Relaxed structures: amorphous SiO2/HfO2 with an oxide layer of 75% Ba and 25% Be

Each slab has the added oxide between SiO2 below and HfO2 above. Learned potentials melted, quenched and relaxed it. DFT then relaxed only its middle, for up to 12 steps.

A slab (Ba6Be2Hf24O104Si24), relaxed in r2SCAN:
160
Lattice="10.5 0 0 0 10.5 0 0 0 29" pbc="T T F"
O 4.016 4.548 5.261
O 9.2 5.596 5.333
O 5.059 8.904 5.341
O 1.372 5.433 5.38
O 3.246 7.139 5.44
O 6.581 5.103 5.467
O 7.426 7.683 5.506
O 5.934 2.507 5.624
O 7.062 10.428 5.579
O 8.515 2.015 5.728
O 2.529 9.743 5.719
Si 2.9 5.617 5.848
O 0.161 3.307 5.901
Si 5.436 4.038 5.932
Si 7.759 6.128 5.915
O 0.315 0.647 6.03
Si 3.629 8.592 6.012
Si 6.535 8.962 6.008
Si 0.003 4.905 6.054
Si 7.073 1.446 6.158
Si 9.963 1.967 6.43
Si 1.467 10.311 6.804
O 5.168 4.098 7.547
O 2.956 5.472 7.473
O 7.894 6.068 7.526
O 0.84 8.974 7.522
O 3.792 8.636 7.648
O 6.391 8.9 7.647
O 10.377 5.223 7.653
O 7.075 1.338 7.777
O 2.117 0.875 7.877
O 5.305 6.587 8.007
O 9.82 1.981 8.05
Si 4.356 5.309 8.272
O 4.625 1.343 8.356
Si 5.158 8.145 8.389
Si 9.157 5.873 8.506
O 9.613 7.366 8.939
Si 0.017 8.697 8.915
Si 6.103 1.7 9.016
O 9.58 10.041 9.012
Si 3.214 1.061 9.094
Si 9.734 1.078 9.362
O 6.651 3.126 9.533
O 8.729 4.91 9.723
O 3.883 5.296 9.804
O 5.016 8.269 9.975
O 2.923 2.316 10.082
O 1.034 8.592 10.138
O 3.371 10.264 10.053
O 6.261 0.759 10.337
Si 7.393 4.221 10.506
O 6.32 5.451 10.551
O 9.931 1.713 10.726
Si 4.069 9.131 10.982
Si 4.784 5.342 11.183
Si 3.4 2.63 11.65
Si 1.301 8.296 11.72
O 8.634 9.249 11.695
O 4.489 3.841 11.754
Ba 0.011 4.05 11.791
O 2.919 8.44 11.843
Si 5.782 0.658 11.89
O 7.864 3.801 11.931
O 5.218 9.614 12.06
O 4.373 1.418 12.159
O 0.721 6.897 12.232
O 4.7 6.428 12.295
Ba 7.058 7.461 12.372
O 2.138 2.795 12.567
O 0.684 9.521 12.622
O 6.826 1.083 13.011
Si 9.553 9.381 12.973
Be 10.227 6.743 13.456
O 9.76 5.35 13.825
O 9.245 0.215 13.898
O 9.43 8.003 13.868
Si 7.659 0.42 14.32
Ba 1.603 1.163 14.536
O 7.003 9.458 14.489
Ba 5.763 3.55 14.57
Ba 4.564 9.625 15.129
O 7.448 1.473 15.494
O 4.091 1.765 15.52
O 0.417 2.902 15.632
Hf 9.773 4.512 15.664
O 7.863 4.076 15.944
O 4.838 7.314 15.977
Ba 7.752 7.599 16.179
O 10.384 6.281 16.402
O 5.283 3.899 17.231
O 2.146 0.838 17.255
O 9.429 1.149 17.437
Hf 4.014 2.179 17.449
Hf 7.781 2.31 17.416
O 9.594 8.969 17.443
O 5.713 9.273 17.514
O 2.343 3.471 17.6
O 2.369 8.431 17.595
O 5.95 1.509 17.74
O 9.619 3.694 17.66
Hf 0.657 2.199 17.828
Hf 0.467 7.58 17.848
Hf 4.457 7.633 17.849
O 6.261 6.664 18.529
O 8.819 6.644 18.647
O 3.839 5.923 18.739
Hf 5.655 4.735 18.958
O 0.82 5.945 19.015
Hf 2.35 10.047 19.027
O 3.971 0.796 19.056
Be 7.533 7.365 19.053
Hf 9.373 10.199 19.051
Hf 5.883 10.423 19.114
O 7.733 0.886 19.233
Hf 2.385 4.667 19.184
Hf 9.495 4.895 19.208
O 0.645 0.759 19.311
O 7.551 3.852 19.28
O 0.631 3.45 19.628
O 4.12 3.504 19.628
O 0.583 8.735 19.605
O 4.105 8.824 19.61
O 7.597 8.791 19.596
O 2.357 4.724 21.247
O 5.859 4.725 21.246
O 9.357 4.724 21.246
O 2.356 9.976 21.259
O 5.858 9.975 21.256
O 9.355 9.976 21.261
O 2.357 2.195 21.446
O 5.854 2.196 21.447
O 9.355 2.197 21.448
O 5.855 7.449 21.45
O 9.356 7.449 21.451
O 2.357 7.45 21.451
Hf 0.607 3.31 21.728
Hf 4.106 3.309 21.73
Hf 7.605 3.311 21.729
Hf 0.607 8.564 21.743
Hf 4.107 8.562 21.741
Hf 7.606 8.563 21.742
Hf 2.356 0.727 22.841
Hf 5.856 0.725 22.84
Hf 9.354 0.728 22.842
Hf 2.356 5.972 22.833
Hf 5.855 5.972 22.833
Hf 9.355 5.971 22.833
O 0.606 4.676 23.203
O 4.107 4.676 23.203
O 7.609 4.677 23.203
O 0.607 9.93 23.218
O 4.11 9.928 23.215
O 7.604 9.93 23.217
O 0.606 1.872 23.258
O 4.104 1.87 23.261
O 7.604 1.872 23.259
O 0.606 7.116 23.262
O 4.104 7.116 23.263
O 7.604 7.117 23.262

A slab (Ba6Be2Hf24O104Si24), relaxed in r2SCAN:
160
Lattice="10.5 0 0 0 10.5 0 0 0 29" pbc="T T F"
O 6.726 3.791 5.146
O 4.233 2.712 5.216
O 1.91 1.123 5.605
O 9.252 4.657 5.642
Si 5.255 3.833 5.831
O 4.84 5.424 5.81
O 0.233 6.815 5.959
O 0.331 9.541 5.981
Si 3.357 1.663 6.132
Si 7.985 3.82 6.174
O 4.16 0.255 6.36
O 8.543 8.26 6.434
O 8.288 2.269 6.492
Si 10.364 5.351 6.597
Si 10.164 8.204 6.594
Si 1.011 0.326 6.707
O 1.026 4.237 6.74
O 6.202 9.382 6.834
O 4.175 7.852 6.966
Si 4.406 6.244 7.175
Si 4.647 9.438 7.213
O 10.489 1.35 7.412
O 2.946 2.609 7.413
O 5.408 3.419 7.428
Si 7.622 9.087 7.487
O 7.623 4.59 7.564
O 3.037 5.492 7.566
Si 8.918 1.454 7.731
Si 2.288 4.052 7.741
O 8.337 10.475 7.824
O 1.908 10.267 7.931
O 9.9 5.67 8.13
O 10.433 8.205 8.208
Si 6.268 4.406 8.417
O 5.475 5.844 8.384
O 4.267 9.809 8.754
O 7.386 8.302 8.873
O 8.599 2.178 9.128
Si 10.288 6.881 9.135
O 2.031 3.862 9.341
Si 2.764 10.313 9.278
O 2.79 1.346 9.824
O 6.634 3.831 9.863
O 1.144 6.536 9.942
O 9.11 7.006 10.248
Si 7.963 8.105 10.335
Si 2.115 2.677 10.448
Si 7.899 2.93 10.393
O 2.226 9.382 10.418
O 0.595 2.424 11.008
O 8.518 9.497 11.063
O 8.948 3.847 11.191
O 7.276 1.834 11.408
Si 1.488 6.325 11.536
O 6.874 7.894 11.568
O 2.949 3.036 11.782
O 3.098 6.268 11.934
Si 10.344 3.543 12.02
O 0.743 4.923 12.013
Ba 4.172 9.136 12.015
Ba 0.417 10.185 12.061
O 0.968 7.637 12.299
Si 7.614 9.127 12.427
O 4.865 1.562 12.516
Si 6.436 1.446 12.736
O 6.607 10.297 12.822
O 2.544 0.59 13.036
Si 3.346 1.984 12.983
O 10.132 2.905 13.465
Si 3.651 6.33 13.545
O 8.519 8.714 13.632
O 4.689 7.534 13.826
O 4.409 4.963 13.95
Be 0.987 7.416 13.864
O 6.91 2.165 14.066
O 10.084 6.623 14.249
O 3.195 2.663 14.428
O 2.277 6.648 14.389
O 0.45 8.881 14.601
Si 9.552 8.05 14.771
Be 3.694 4.027 14.917
Ba 0.716 4.636 15.322
Ba 6.769 6 15.42
Hf 8.177 2.337 15.601
Ba 1.295 0.735 15.674
O 9.259 0.808 15.93
O 8.725 4.177 15.957
O 8.652 7.838 16.05
O 3.17 4.576 16.222
Ba 3.604 7.721 16.923
O 7.622 2.3 17.503
O 2.347 9.898 17.535
O 5.116 5.658 17.669
O 2.462 2.278 17.752
O 4.998 2.364 17.835
O 10.225 2.54 17.807
O 10.343 5.884 17.768
O 7.757 5.987 17.812
O 5.027 9.708 17.779
O 10.257 9.441 17.865
O 7.745 9.463 17.882
Hf 3.824 4.018 18.012
Hf 8.95 0.59 18.126
Hf 8.963 4.278 18.122
Hf 8.896 7.761 18.139
Hf 3.728 0.694 18.315
O 2.134 7.596 19.005
O 2.21 4.39 19.172
Hf 1.091 2.445 19.32
Hf 6.254 5.994 19.34
Hf 1.192 9.424 19.273
Hf 6.278 9.395 19.337
Hf 6.372 2.415 19.373
Hf 1.012 6.019 19.42
O 7.494 4.114 19.473
O 7.521 0.762 19.581
O 7.5 7.685 19.59
O 10.257 0.746 19.732
O 2.279 0.672 19.75
O 4.958 4.165 19.819
O 10.218 4.197 19.813
O 5.029 7.667 19.779
O 10.2 7.689 19.812
O 5.005 0.715 19.889
O 0.884 2.452 21.475
O 6.134 2.455 21.474
O 0.881 5.942 21.477
O 6.133 5.945 21.477
O 0.88 9.443 21.473
O 6.129 9.448 21.471
O 3.606 2.445 21.675
O 8.855 2.446 21.669
O 3.604 5.943 21.676
O 8.854 5.945 21.672
O 3.601 9.441 21.669
O 8.853 9.446 21.663
Hf 4.715 0.693 21.957
Hf 9.967 0.696 21.955
Hf 4.721 4.195 21.963
Hf 9.97 4.196 21.959
Hf 4.716 7.692 21.959
Hf 9.967 7.695 21.956
Hf 2.131 2.442 23.062
Hf 7.382 2.444 23.059
Hf 2.13 5.94 23.064
Hf 7.382 5.945 23.062
Hf 2.129 9.439 23.06
Hf 7.381 9.445 23.055
O 0.833 0.696 23.429
O 6.085 0.698 23.428
O 0.837 4.195 23.437
O 6.088 4.198 23.438
O 0.833 7.692 23.432
O 6.085 7.699 23.43
O 3.274 0.687 23.482
O 8.526 0.693 23.48
O 3.279 4.19 23.488
O 8.529 4.193 23.482
O 3.275 7.692 23.487
O 8.526 7.698 23.481

A slab (Ba6Be2Hf24O104Si24), relaxed in r2SCAN:
160
Lattice="10.5 0 0 0 10.5 0 0 0 30" pbc="T T F"
O 2.177 1.953 5.319
O 4.917 3.121 5.581
O 10.025 1.533 5.737
O 7.594 2.522 5.833
O 1.139 9.95 5.839
O 7.888 10.375 5.966
Si 1.027 1.058 6.098
Si 3.613 2.255 6.092
O 4.228 0.771 6.266
Si 8.544 1.323 6.382
Si 6.32 3.353 6.418
O 6.665 4.953 6.426
O 7.317 7.693 6.363
O 0.892 7.412 6.578
O 9.104 5.886 6.699
O 3.289 8.769 6.717
O 0.946 4.78 6.92
Si 1.653 8.799 6.886
Si 7.544 6.204 7.006
Si 7.343 9.203 6.966
Si 0.102 6.146 7.228
Si 4.272 9.977 7.236
O 3.107 3.1 7.392
O 5.803 9.532 7.358
O 1.308 1.248 7.703
O 6.145 2.661 7.897
Si 2.081 4.221 7.927
O 8.712 1.345 8.027
O 8.376 9.32 8.246
O 3.034 5.487 8.283
O 1.35 9.315 8.428
O 3.615 0.023 8.621
O 7.179 6.339 8.585
Si 2.012 0.276 8.814
O 10.498 6.438 8.807
Si 8.544 0.18 9.15
O 1.417 3.622 9.248
Si 5.867 2.944 9.508
O 5.065 4.351 9.489
O 4.798 6.945 9.488
Si 4.003 5.542 9.582
O 7.07 0.368 9.84
O 9.213 4.489 9.91
Si 6.364 6.88 9.851
O 1.783 1.089 10.191
O 7.287 3.068 10.225
Si 10.045 5.807 10.215
O 6.779 8.34 10.339
O 9.543 0.116 10.396
O 4.886 1.969 10.412
Si 1.26 2.605 10.478
O 10.246 2.59 10.963
Si 8.7 3.296 11.036
Si 6.679 9.792 10.972
O 3.337 5.542 11.059
O 0.79 5.644 11.231
O 6.582 5.964 11.185
O 9.086 6.794 11.152
O 5.201 10.064 11.539
O 2.058 3.325 11.708
Si 4.753 1.162 11.838
Si 2.091 4.961 11.913
Si 9.044 0.494 11.963
Si 7.958 5.988 12.056
O 8.393 1.964 12.151
O 7.801 9.867 12.176
O 8.479 4.449 12.273
O 3.388 1.035 12.701
O 10.192 0.102 12.984
O 5.759 1.683 12.993
O 2.071 5.281 13.468
O 7.739 6.69 13.472
Ba 9.921 8.21 13.578
Ba 5.447 8.082 13.86
Ba 0.751 2.257 14.051
Ba 7.163 3.508 14.365
O 4.143 3.555 14.422
Hf 4.314 1.555 14.541
O 3.659 6.978 15.239
Hf 3.173 5.051 15.261
O 4.841 10.037 15.393
O 9.25 2.552 15.513
O 2.605 1.236 15.576
O 5.827 1.918 15.861
O 10.308 8.82 16.057
O 1.592 4.458 16.273
Ba 2.508 9.127 16.422
O 7.755 9.712 16.371
Hf 6.078 0.172 16.859
Be 2.657 1.727 17.043
O 4.333 4.737 16.977
O 7.363 3.989 17.136
Si 9.224 9.472 17.096
Be 0.969 3.519 17.322
Hf 8.883 2.685 17.386
O 1.282 2.064 17.638
Ba 0.08 6.343 17.693
O 9.682 0.365 17.832
O 4.053 1.721 17.792
O 7.18 1.59 17.883
Hf 5.624 3.348 17.905
O 10.2 4.009 18.011
O 9.029 8.333 18.268
O 2.441 7.362 18.409
O 5.513 7.633 18.362
Hf 4.276 6.181 18.524
O 2.268 10.235 18.9
O 5.691 10.261 18.873
O 5.4 4.749 19.267
Hf 0.59 1.034 19.471
Hf 3.896 0.848 19.709
O 9.148 2.072 19.697
Hf 7.362 1.008 19.802
O 5.689 2.253 19.841
O 2.252 2.14 20.007
Hf 2.179 8.403 20.157
Hf 5.826 8.412 20.189
Hf 9.198 8.307 20.298
O 0.302 9.618 20.292
O 3.925 6.818 20.449
O 0.384 6.98 20.385
O 7.46 7.031 20.493
O 7.589 9.625 20.458
O 3.978 9.42 20.571
O 0.437 4.217 21.338
O 3.895 4.171 21.445
O 7.478 4.217 21.363
O 0.355 1.65 21.575
O 4.048 1.615 21.613
O 7.444 1.754 21.654
Hf 2.161 3.203 21.808
Hf 9.208 3.224 21.805
Hf 5.681 3.285 21.791
O 2.174 7.67 22.203
O 5.676 7.67 22.198
O 9.188 7.666 22.202
Hf 0.446 6.133 22.402
Hf 3.946 6.136 22.4
Hf 7.451 6.134 22.4
O 2.195 5.147 22.899
O 5.696 5.15 22.897
O 9.195 5.143 22.907
O 2.179 10.241 22.88
O 5.685 10.242 22.868
O 9.179 10.237 22.883
Hf 0.425 0.839 23.427
Hf 3.926 0.842 23.417
Hf 7.427 0.841 23.429
O 2.185 2.177 23.582
O 5.683 2.177 23.584
O 9.186 2.173 23.6
Hf 2.182 8.573 24.009
Hf 5.683 8.578 24.004
Hf 9.185 8.569 24.01
O 0.436 7.318 24.147
O 3.935 7.322 24.141
O 7.436 7.324 24.138
O 0.431 9.759 24.729
O 3.938 9.764 24.72
O 7.425 9.762 24.729

A slab (Ba6Be2Hf24O104Si24), relaxed in r2SCAN:
160
Lattice="10.5 0 0 0 10.5 0 0 0 29" pbc="T T F"
O 7.251 0.693 5.27
O 0.292 7.362 5.301
O 4.544 0.043 5.354
O 1.915 9.595 5.425
O 9.718 9.804 5.386
O 3.735 7.748 5.495
O 5.562 2.706 5.744
O 0.119 4.393 5.718
Si 5.759 1.071 5.907
Si 0.486 8.895 5.87
Si 3.477 9.357 5.876
Si 8.717 0.44 6.002
O 9.642 1.796 6
O 4.323 5.068 6
Si 0.344 5.976 6.197
Si 3.5 6.407 6.457
Si 5.507 4.121 6.615
Si 10.071 3.192 6.713
O 6.832 5.11 6.747
O 1.92 6.02 6.675
O 9.479 6.137 7.127
O 5.866 0.78 7.503
O 8.721 3.647 7.477
O 0.529 8.757 7.504
O 3.595 9.379 7.504
O 8.28 10.356 7.473
Si 8.234 5.179 7.614
O 0.654 3.058 7.929
O 4.152 6.838 7.884
O 6.113 8.684 7.89
O 5.189 3.599 8.123
Si 6.819 10.139 8.156
Si 4.563 8.34 8.308
O 0.574 0.648 8.5
O 3.033 2.069 8.665
Si 1.412 2.01 8.891
Si 0.458 9.596 8.876
O 7.87 5.539 9.138
Si 4.32 2.887 9.302
O 9.601 9.251 9.713
O 6.859 10.363 9.737
O 4.393 8.626 9.882
O 1.659 9.168 9.873
O 5.303 1.925 10.166
O 3.71 3.972 10.352
O 8.01 2.018 10.521
O 1.2 2.321 10.458
Si 8.588 5.535 10.572
Si 6.627 1.123 10.728
O 9.586 6.781 10.695
O 9.443 4.185 10.882
O 4.507 6.342 11.028
Si 9.37 8.36 11.054
Si 4.311 7.909 11.327
Si 1.605 9.233 11.487
Si 8.908 2.812 11.582
Si 4.024 4.913 11.646
O 7.434 5.662 11.712
O 8.033 8.636 11.831
O 1.711 0.253 12
Si 1.232 1.85 12.019
O 2.848 8.339 12.019
O 0.189 8.635 12.013
O 6.449 0.773 12.259
O 10.09 1.996 12.36
O 5.365 4.158 12.369
O 5.345 8.453 12.404
Be 6.838 8.109 12.675
O 7.924 3.313 12.805
Si 6.875 4.582 12.791
O 2.992 5.202 12.801
O 2.214 2.5 13.055
Ba 4.215 0.803 13.404
Ba 0.873 6.528 13.913
O 7.119 7.815 14.131
O 6.924 5.088 14.296
Ba 8.047 10.229 14.278
O 1.147 8.902 14.766
Be 6.761 6.565 14.872
Ba 4.165 4.171 14.995
O 6.029 0.857 15.43
Ba 9.114 3.556 15.363
Ba 3.986 8.3 15.434
O 10.13 0.608 15.598
O 2.692 6.04 15.68
Si 0.976 10.166 15.705
O 2.426 0.44 15.754
O 9.781 5.871 15.787
O 5.698 6.497 15.971
O 4.287 2.115 17.317
O 8.057 2.081 17.251
O 0.77 9.769 17.345
Hf 6.177 0.885 17.386
O 7.877 10.043 17.441
O 0.857 4.529 17.508
O 7.852 4.715 17.509
O 7.929 7.242 17.517
O 4.511 10.037 17.48
O 0.935 1.821 17.649
O 4.436 4.789 17.573
Hf 2.539 5.821 17.631
Hf 9.603 0.827 17.762
Hf 2.773 0.871 17.784
Hf 6.256 6.027 17.821
Hf 9.656 6.076 17.755
O 1.015 7.107 17.959
O 3.679 7.449 18.017
O 6.17 2.275 19.001
Hf 4.429 3.4 19.038
Hf 7.898 3.384 19.041
Hf 7.844 8.682 18.982
Hf 0.895 3.32 19.088
Hf 0.719 8.705 19.091
Hf 4.521 8.85 19.108
O 6.096 7.548 19.167
O 2.729 2.234 19.338
O 9.588 2.238 19.278
O 9.557 7.594 19.33
O 2.609 9.879 19.411
O 9.671 10.087 19.442
O 2.624 4.793 19.51
O 6.163 4.766 19.538
O 9.634 4.782 19.485
O 6.192 10.076 19.496
O 0.895 3.636 21.174
O 4.394 3.635 21.172
O 7.892 3.637 21.175
O 0.896 8.887 21.171
O 4.393 8.883 21.173
O 7.892 8.886 21.17
O 0.895 0.913 21.367
O 4.394 0.91 21.367
O 7.893 0.913 21.366
O 0.893 6.162 21.365
O 4.394 6.159 21.367
O 7.893 6.161 21.366
Hf 2.642 5.045 21.655
Hf 6.142 5.045 21.658
Hf 9.643 5.047 21.658
Hf 2.643 10.296 21.658
Hf 6.143 10.296 21.657
Hf 9.643 10.299 21.654
Hf 0.895 2.382 22.758
Hf 4.394 2.381 22.756
Hf 7.894 2.381 22.758
Hf 0.895 7.632 22.754
Hf 4.394 7.63 22.756
Hf 7.894 7.632 22.754
O 2.644 3.673 23.129
O 6.141 3.672 23.13
O 9.643 3.675 23.131
O 2.643 8.922 23.13
O 6.144 8.923 23.129
O 9.643 8.925 23.123
O 2.644 1.232 23.185
O 6.144 1.232 23.183
O 9.644 1.234 23.182
O 2.643 6.481 23.18
O 6.144 6.482 23.183
O 9.644 6.485 23.182

A slab (Ba6Be2Hf24O104Si24), relaxed in r2SCAN:
160
Lattice="10.5 0 0 0 10.5 0 0 0 29" pbc="T T F"
O 6.674 5.241 5.149
O 9.338 4.465 5.29
O 5.724 2.921 5.393
O 8.583 6.984 5.379
O 5.652 0.36 5.523
O 3.814 4.537 5.604
O 0.122 8.522 5.621
O 7.84 9.416 5.617
O 0.932 2.723 5.666
Si 5.435 4.437 5.848
Si 8.158 5.497 5.779
O 5.369 8.294 5.769
O 1.144 0.239 5.864
O 3.397 1.702 5.956
O 3.029 6.829 5.985
Si 9.041 8.372 6.035
Si 5.002 1.686 6.139
Si 0.051 3.935 6.244
Si 6.322 9.556 6.183
Si 1.845 1.586 6.366
O 1.177 5.092 6.466
O 2.973 9.179 6.51
Si 1.333 9.261 6.467
Si 2.759 5.348 6.567
Si 4.019 7.942 6.601
O 5.596 4.886 7.41
O 8.157 5.403 7.406
O 9.838 3.473 7.638
O 5.412 1.902 7.684
O 8.956 8.503 7.657
O 6.14 9.698 7.801
O 1.737 1.59 7.986
O 4.577 7.365 8.038
O 0.969 8.95 8.024
O 3.217 5.222 8.15
Si 8.679 4.283 8.457
Si 4.744 5.787 8.463
O 9.903 0.354 8.719
Si 9.995 9.21 8.669
O 7.448 3.324 8.915
Si 6.163 2.383 9.046
Si 0.913 0.925 9.222
Si 6.107 10.065 9.358
O 6.808 1.006 9.647
O 1.948 10.238 9.726
O 9.232 4.821 9.856
O 5.406 5.797 9.899
O 4.604 10.282 9.931
O 5.128 2.973 10.119
O 9.752 8.685 10.165
O 7.022 9.088 10.25
O 0.671 1.8 10.554
Si 3.199 10.041 10.724
O 8.132 6.868 10.843
Si 8.325 8.434 10.989
O 2.768 3.108 11.224
Si 8.662 5.394 11.286
O 3.383 8.579 11.386
Si 5.732 5.644 11.485
Si 4.349 3.144 11.569
O 7.149 4.834 11.723
Si 1.748 1.979 11.796
O 2.713 0.581 11.89
O 4.617 4.666 12.11
O 5.555 7.058 12.256
O 9.756 5.306 12.408
Ba 6.923 0.718 12.51
Ba 0.861 7.627 12.54
O 8.529 8.962 12.461
O 4.821 2.147 12.694
Si 4.304 8.095 12.755
O 1.19 2.229 13.241
O 5.124 9.354 13.347
O 3.197 7.389 13.631
O 8.849 0.569 14.631
Ba 3.341 0.699 14.561
Ba 0.2 4.125 14.731
O 10.311 6.832 14.743
Ba 7.421 8.133 14.708
O 6.436 1.642 14.846
O 0.925 9.562 14.828
Be 10.024 10.169 15.138
Ba 5.723 4.103 15.399
Si 7.828 1.413 15.581
O 7.546 5.985 15.919
O 8.513 2.838 15.982
Hf 0.653 7.89 16.02
O 2.746 2.736 16.094
O 9.441 9.284 16.294
O 2.154 6.628 16.485
O 7.534 0.782 17.106
O 4.763 1.263 17.664
Hf 8.183 6.068 17.731
O 10.084 7.321 17.746
O 6.982 4.247 17.802
O 4.79 7.742 17.757
Hf 3.248 2.533 17.913
O 4.176 4.517 17.89
O 9.628 4.455 17.856
O 7.52 8.045 17.858
O 9.828 1.099 17.962
Hf 8.426 2.745 18.081
Hf 3.282 6.496 18.074
Hf 8.591 9.768 18.056
O 2.305 0.543 18.654
O 2.233 8.409 18.696
O 1.547 2.953 19.024
Be 3.042 9.705 18.961
O 1.686 5.957 19.313
Hf 5.945 7.967 19.311
Hf 5.668 0.95 19.388
Hf 0.586 1.145 19.436
Hf 5.656 4.444 19.376
O 6.9 6.146 19.396
O 6.978 9.879 19.42
O 6.98 2.459 19.476
Hf 0.327 4.507 19.474
Hf 0.51 7.696 19.461
O 9.999 9.615 19.676
O 4.345 9.696 19.838
O 4.399 2.698 19.897
O 9.655 2.745 19.914
O 4.44 6.204 19.913
O 9.649 6.176 19.977
O 0.34 0.935 21.548
O 5.588 0.927 21.543
O 0.334 4.444 21.545
O 5.582 4.43 21.538
O 5.59 7.925 21.546
O 0.342 7.949 21.555
O 3.059 0.933 21.74
O 8.309 0.934 21.744
O 3.053 4.433 21.731
O 8.306 4.439 21.738
O 3.06 7.936 21.743
O 8.312 7.938 21.75
Hf 4.169 2.684 22.02
Hf 9.419 2.688 22.025
Hf 4.173 6.182 22.022
Hf 9.424 6.188 22.034
Hf 4.175 9.684 22.027
Hf 9.428 9.688 22.039
Hf 1.586 0.937 23.133
Hf 6.835 0.931 23.131
Hf 1.585 4.437 23.128
Hf 6.831 4.432 23.127
Hf 1.591 7.938 23.138
Hf 6.836 7.931 23.135
O 0.285 2.696 23.499
O 5.534 2.683 23.497
O 7.976 2.684 23.55
O 0.292 6.192 23.508
O 2.735 6.183 23.549
O 5.538 6.176 23.5
O 0.291 9.696 23.519
O 5.539 9.68 23.504
O 2.729 2.687 23.55
O 7.981 6.181 23.559
O 2.734 9.688 23.555
O 7.981 9.685 23.561

A slab (Ba6Be2Hf24O104Si24), relaxed in r2SCAN:
160
Lattice="10.5 0 0 0 10.5 0 0 0 29" pbc="T T F"
O 9.456 5.36 5.213
O 6.75 5.894 5.235
O 4.896 7.964 5.209
O 4.37 0.25 5.51
O 0.571 7.324 5.51
O 1.628 4.806 5.596
O 2.514 9.02 5.611
O 4.18 5.397 5.667
Si 5.356 6.507 5.828
Si 0.357 5.767 5.949
Si 4.083 9.208 5.934
O 6.089 2.103 5.976
O 3.513 2.834 5.954
Si 8.049 5.33 6.04
O 0.042 10.028 5.964
Si 1.043 8.726 6.17
Si 4.574 1.642 6.327
Si 3.06 4.377 6.268
O 7.927 3.803 6.548
O 8.487 1.21 6.745
Si 7.349 2.369 6.957
Si 9.803 0.37 7.168
O 8.207 6.273 7.36
O 5.62 6.753 7.411
O 4.476 9.098 7.514
O 0.142 5.611 7.569
O 1.114 8.47 7.762
O 4.504 1.344 7.932
O 0.369 1.413 7.872
O 2.906 4.525 7.891
Si 4.758 7.742 8.348
O 9.441 9.755 8.296
O 6.78 2.412 8.493
Si 9.351 6.058 8.474
O 3.315 7.041 8.515
Si 0.017 8.71 8.92
Si 3.491 5.49 9.006
Si 5.501 1.606 9.196
O 5.049 5.006 9.168
O 9.662 7.414 9.301
Si 0.244 1.862 9.423
O 8.841 5.124 9.63
O 9.539 2.808 9.875
O 5.373 7.724 9.897
O 5.933 0.358 10.036
O 1.644 2.431 9.991
O 4.717 2.704 10.214
O 10.415 0.568 10.344
O 0.867 8.849 10.366
Si 5.477 4.126 10.47
O 2.825 5.485 10.453
Si 9.483 4.167 10.754
O 6.918 3.699 11.003
O 0.511 4.772 10.963
Si 5.846 6.922 11.247
Si 0.86 10.186 11.316
O 7.379 6.542 11.406
O 2.277 0.501 11.591
Si 1.855 2.121 11.585
O 5.174 5.392 11.604
Si 1.968 4.894 11.661
O 2.615 3.447 12.15
Ba 9.728 7.167 12.094
O 8.956 4.386 12.239
Ba 6.35 0.783 12.389
O 0.521 2.108 12.511
O 5.556 7.763 12.651
O 0.021 10.023 12.688
Be 9.918 1.08 12.867
Hf 7.021 4.611 12.89
O 1.856 5.902 12.916
O 5.681 3.126 13.312
O 7.68 9.101 13.488
O 8.755 1.351 13.746
Si 6.792 7.824 13.771
O 7.816 6.508 13.926
O 7.977 3.919 14.562
O 5.612 5.246 14.767
O 3.725 1.602 14.862
Be 8.234 2.364 14.93
Hf 2.013 5.918 14.942
O 0.143 5.109 15.047
O 3.668 7.099 15.041
Ba 1.239 2.553 15.085
Hf 4.889 3.11 15.117
O 3.076 4.33 15.332
O 6.075 7.819 15.26
Ba 9.285 9.813 15.3
Hf 8.777 5.425 15.548
Si 5.072 6.513 15.534
O 6.664 1.948 15.603
O 1.195 7.899 15.592
Ba 3.402 9.641 15.667
O 9.368 2.232 16.122
O 9.359 7.288 16.503
Si 0.428 7.424 16.945
O 4.946 6.21 17.104
O 8.037 5.133 17.324
O 5.283 10.311 17.274
O 0.953 0.706 17.373
O 1.208 6.03 17.36
Hf 6.597 1.332 17.49
O 8.256 0.152 17.561
O 5.004 2.777 17.656
Hf 9.652 1.68 18.003
O 0.362 8.494 18.179
O 2.99 9.04 18.35
O 7.836 2.597 18.634
O 10.26 3.537 18.683
Hf 1.335 10.087 18.943
O 2.6 3.492 18.975
Hf 4.834 6.415 18.994
Ba 8.322 8.372 18.977
Hf 8.349 4.479 19.09
Hf 1.211 4.936 19.097
Hf 4.662 9.811 19.069
O 5.693 8.138 19.169
Hf 4.216 2.593 19.399
O 3.1 0.822 19.617
O 5.905 0.928 19.576
O 6.497 5.549 19.64
O 10.107 0.482 19.667
O 9.874 5.87 19.674
O 2.956 6.035 19.67
O 1.168 4.516 21.289
O 4.675 4.517 21.291
O 8.168 4.514 21.293
O 1.168 9.766 21.289
O 4.678 9.766 21.29
O 8.168 9.764 21.293
O 1.167 1.79 21.481
O 4.67 1.791 21.483
O 8.167 1.789 21.489
O 1.169 7.041 21.481
O 4.672 7.041 21.485
O 8.17 7.04 21.487
Hf 2.919 0.677 21.773
Hf 6.418 0.674 21.778
Hf 9.917 0.675 21.775
Hf 2.92 5.927 21.773
Hf 6.421 5.924 21.776
Hf 9.918 5.926 21.774
Hf 1.169 3.261 22.871
Hf 4.67 3.261 22.873
Hf 8.168 3.26 22.876
Hf 1.171 8.511 22.871
Hf 4.673 8.511 22.873
Hf 8.171 8.51 22.876
O 2.918 4.553 23.242
O 6.419 4.551 23.25
O 9.918 4.553 23.247
O 2.921 9.803 23.241
O 9.919 9.803 23.248
O 2.917 2.113 23.297
O 6.416 2.11 23.303
O 9.92 2.112 23.3
O 2.92 7.363 23.298
O 6.421 7.36 23.302
O 9.922 7.362 23.299
O 6.42 9.801 23.252
